Relaxed structures: Fe2PdAl2B2

One point defect at a time was put into Fe2PdAl2B2: B vacancy; Fe-on-Al antisite. The perfect cell has 35 atoms. Its lattice was held, and the atoms relaxed.

A neutral B vacancy in Fe2PdAl2B2 (Cmmm), 35-atom cell, spin-polarized, relaxed in PBEsol:
34
Lattice="-2.8784 0 -5.6242 5.7568 0 -2.8121 1.4392 -8.9509 2.8121" pbc="T T T"
Fe 4.295 -5.572 -5.627
Fe -0.026 -3.381 -5.597
Fe 2.906 -3.376 -5.602
Pd 0.004 -0.02 -5.625
Pd 2.875 -0.005 -5.625
B 1.436 -3.974 -4.253
Al 2.878 -7.258 -4.218
B -0.01 -4.971 -4.215
B 2.878 -4.972 -4.218
B -1.477 -3.981 -4.22
B 4.32 -3.974 -4.183
Al -1.445 -1.709 -4.213
Al 1.437 -1.709 -4.225
Al 4.32 -1.709 -4.212
Fe 1.462 -5.572 -2.809
Fe 4.314 -5.585 -2.81
Fe 0 -3.386 -2.812
Fe 2.851 -3.376 -2.834
Pd 2.882 -0.005 -2.811
Pd 5.753 -0.02 -2.811
Al -0.004 -7.249 -1.409
Al 2.885 -7.227 -1.409
Al 5.75 -7.227 -1.403
B 0.01 -4.971 -1.409
B 2.99 -4.892 -1.401
B 5.646 -4.892 -1.411
B 1.477 -3.981 -1.404
Al 4.318 -1.812 -1.406
Al 1.445 -1.709 -1.411
Pd 1.439 -8.921 0
Fe 1.439 -5.575 0
Fe 4.321 -5.585 -0.002
Fe 0.026 -3.381 -0.027
Al 2.883 -7.249 1.409

A neutral Fe-on-Al antisite in Fe2PdAl2B2 (Cmmm), 35-atom cell, spin-polarized, relaxed in PBEsol:
35
Lattice="-2.8784 0 -5.6242 5.7568 0 -2.8121 1.4392 -8.9509 2.8121" pbc="T T T"
Pd 4.318 -8.88 -5.62
Fe -0.006 -3.361 -5.628
Fe 2.874 -3.373 -5.617
Al 1.445 -1.689 -4.323
Al 2.878 -7.263 -4.218
B -0.002 -4.963 -4.209
B 2.878 -4.985 -4.218
B -1.438 -3.977 -4.208
B 1.437 -3.989 -4.216
B 4.32 -3.989 -4.22
Al -1.531 -1.683 -4.215
Al 4.312 -1.689 -4.113
Pd 1.439 -8.88 -2.816
Pd 4.317 -8.876 -2.813
Fe -1.435 -5.601 -2.819
Fe 1.435 -5.601 -2.805
Fe 4.325 -5.604 -2.813
Fe 2.882 -3.373 -2.819
Fe 0 -3.322 -2.812
Pd 0 -0.174 -2.812
Al 0.03 -7.258 -1.391
Al 2.859 -7.26 -1.381
Al 5.776 -7.26 -1.431
B 0.002 -4.963 -1.415
B 2.88 -4.973 -1.407
B 5.755 -4.973 -1.405
B 1.438 -3.977 -1.416
B 4.318 -3.968 -1.406
Fe 4.318 -1.809 -1.406
Al 1.531 -1.683 -1.409
Pd 4.318 -8.876 0.001
Fe 1.439 -5.572 0
Fe 4.31 -5.604 0.001
Fe 0.006 -3.361 0.004
Al 2.848 -7.258 1.391
